Relaxed structures: Ni6Cu2SnPb11

In Ni6Cu2SnPb11, a fraction x of the Cu atoms was replaced by Ag. Every composition used one cell of 20 atoms with 2 of these sites, and the atoms and the lattice relaxed.

Ni6Cu2SnPb11 (Pm), relaxed in HISS:
{"group": "Pm", "cell": {"a": 7.605, "b": 4.343, "c": 13.006, "beta": 101.08}, "sites": [["Cu", "1a", 0.4996, 0, 0.5008], ["Cu", "1b", 0.0011, 0.5, 0.5022], ["Ni", "1a", 0.0057, 0, 0.9917], ["Ni", "1a", 0.4321, 0, 0.3022], ["Ni", "1a", 0.5689, 0, 0.7], ["Ni", "1b", 0.0695, 0.5, 0.7048], ["Ni", "1b", 0.4894, 0.5, 0.9967], ["Ni", "1b", 0.9335, 0.5, 0.3025], ["Pb", "1a", 0.0753, 0, 0.2298], ["Pb", "1a", 0.2021, 0, 0.6052], ["Pb", "1a", 0.3541, 0, 0.0788], ["Pb", "1a", 0.6397, 0, 0.9203], ["Pb", "1a", 0.7971, 0, 0.3966], ["Pb", "1a", 0.9257, 0, 0.7735], ["Pb", "1b", 0.2981, 0.5, 0.3961], ["Pb", "1b", 0.4228, 0.5, 0.7717], ["Pb", "1b", 0.5775, 0.5, 0.2284], ["Pb", "1b", 0.7037, 0.5, 0.6048], ["Pb", "1b", 0.8615, 0.5, 0.0763], ["Sn", "1b", 0.1426, 0.5, 0.9178]]}

Ni6CuAgSnPb11 (Pm), relaxed in PBEsol:
{"group": "Pm", "cell": {"a": 7.667, "b": 4.371, "c": 13.035, "beta": 100.92}, "sites": [["Ag", "1a", 0.4997, 0, 0.5006], ["Cu", "1b", 0.0013, 0.5, 0.5023], ["Ni", "1a", 0.0066, 0, 0.9933], ["Ni", "1a", 0.4261, 0, 0.2953], ["Ni", "1a", 0.5745, 0, 0.7057], ["Ni", "1b", 0.0702, 0.5, 0.7033], ["Ni", "1b", 0.4896, 0.5, 0.9963], ["Ni", "1b", 0.9325, 0.5, 0.3043], ["Pb", "1a", 0.0703, 0, 0.225], ["Pb", "1a", 0.1932, 0, 0.6045], ["Pb", "1a", 0.357, 0, 0.0791], ["Pb", "1a", 0.6379, 0, 0.9202], ["Pb", "1a", 0.8064, 0, 0.3976], ["Pb", "1a", 0.9297, 0, 0.7771], ["Pb", "1b", 0.2869, 0.5, 0.3907], ["Pb", "1b", 0.422, 0.5, 0.7697], ["Pb", "1b", 0.5787, 0.5, 0.2303], ["Pb", "1b", 0.7148, 0.5, 0.6098], ["Pb", "1b", 0.8574, 0.5, 0.0748], ["Sn", "1b", 0.1452, 0.5, 0.92]]}

Ni6CuAgSnPb11 (Pm), relaxed in HSE06:
{"group": "Pm", "cell": {"a": 7.728, "b": 4.383, "c": 13.131, "beta": 100.82}, "sites": [["Ag", "1a", 0.4997, 0, 0.5005], ["Cu", "1b", 0.0016, 0.5, 0.5024], ["Ni", "1a", 0.0075, 0, 0.9936], ["Ni", "1a", 0.4242, 0, 0.293], ["Ni", "1a", 0.5761, 0, 0.7079], ["Ni", "1b", 0.0712, 0.5, 0.7072], ["Ni", "1b", 0.4887, 0.5, 0.9958], ["Ni", "1b", 0.9318, 0.5, 0.301], ["Pb", "1a", 0.0698, 0, 0.2231], ["Pb", "1a", 0.1941, 0, 0.6081], ["Pb", "1a", 0.3571, 0, 0.0787], ["Pb", "1a", 0.6375, 0, 0.9201], ["Pb", "1a", 0.806, 0, 0.3942], ["Pb", "1a", 0.9303, 0, 0.7791], ["Pb", "1b", 0.2843, 0.5, 0.3867], ["Pb", "1b", 0.4213, 0.5, 0.7702], ["Pb", "1b", 0.5791, 0.5, 0.2302], ["Pb", "1b", 0.7172, 0.5, 0.6137], ["Pb", "1b", 0.8557, 0.5, 0.0733], ["Sn", "1b", 0.1467, 0.5, 0.9213]]}

Ni6CuAgSnPb11 (Pm), relaxed in HISS:
{"group": "Pm", "cell": {"a": 7.689, "b": 4.359, "c": 13.075, "beta": 100.81}, "sites": [["Ag", "1a", 0.4996, 0, 0.5004], ["Cu", "1b", 0.0016, 0.5, 0.5023], ["Ni", "1a", 0.0075, 0, 0.994], ["Ni", "1a", 0.4239, 0, 0.2921], ["Ni", "1a", 0.5765, 0, 0.7087], ["Ni", "1b", 0.0714, 0.5, 0.7082], ["Ni", "1b", 0.4891, 0.5, 0.996], ["Ni", "1b", 0.9314, 0.5, 0.2997], ["Pb", "1a", 0.0695, 0, 0.2222], ["Pb", "1a", 0.194, 0, 0.6092], ["Pb", "1a", 0.3573, 0, 0.0785], ["Pb", "1a", 0.6373, 0, 0.9201], ["Pb", "1a", 0.806, 0, 0.393], ["Pb", "1a", 0.9309, 0, 0.7801], ["Pb", "1b", 0.2835, 0.5, 0.3852], ["Pb", "1b", 0.4212, 0.5, 0.7707], ["Pb", "1b", 0.579, 0.5, 0.2298], ["Pb", "1b", 0.718, 0.5, 0.6151], ["Pb", "1b", 0.8552, 0.5, 0.0728], ["Sn", "1b", 0.1471, 0.5, 0.9218]]}

Ni6Ag2SnPb11 (Pm), relaxed in HISS:
{"group": "Pm", "cell": {"a": 7.712, "b": 4.389, "c": 13.21, "beta": 100.98}, "sites": [["Ag", "1a", 0.4995, 0, 0.5008], ["Ag", "1b", 0.0012, 0.5, 0.5017], ["Ni", "1a", 0.0066, 0, 0.9928], ["Ni", "1a", 0.4285, 0, 0.2904], ["Ni", "1a", 0.5722, 0, 0.7113], ["Ni", "1b", 0.073, 0.5, 0.716], ["Ni", "1b", 0.4889, 0.5, 0.9971], ["Ni", "1b", 0.9295, 0.5, 0.2903], ["Pb", "1a", 0.0737, 0, 0.2229], ["Pb", "1a", 0.2074, 0, 0.6212], ["Pb", "1a", 0.3527, 0, 0.0752], ["Pb", "1a", 0.6417, 0, 0.9243], ["Pb", "1a", 0.7919, 0, 0.3804], ["Pb", "1a", 0.9275, 0, 0.7799], ["Pb", "1b", 0.2931, 0.5, 0.3796], ["Pb", "1b", 0.4243, 0.5, 0.7786], ["Pb", "1b", 0.5756, 0.5, 0.2214], ["Pb", "1b", 0.7085, 0.5, 0.6208], ["Pb", "1b", 0.8605, 0.5, 0.0732], ["Sn", "1b", 0.144, 0.5, 0.922]]}
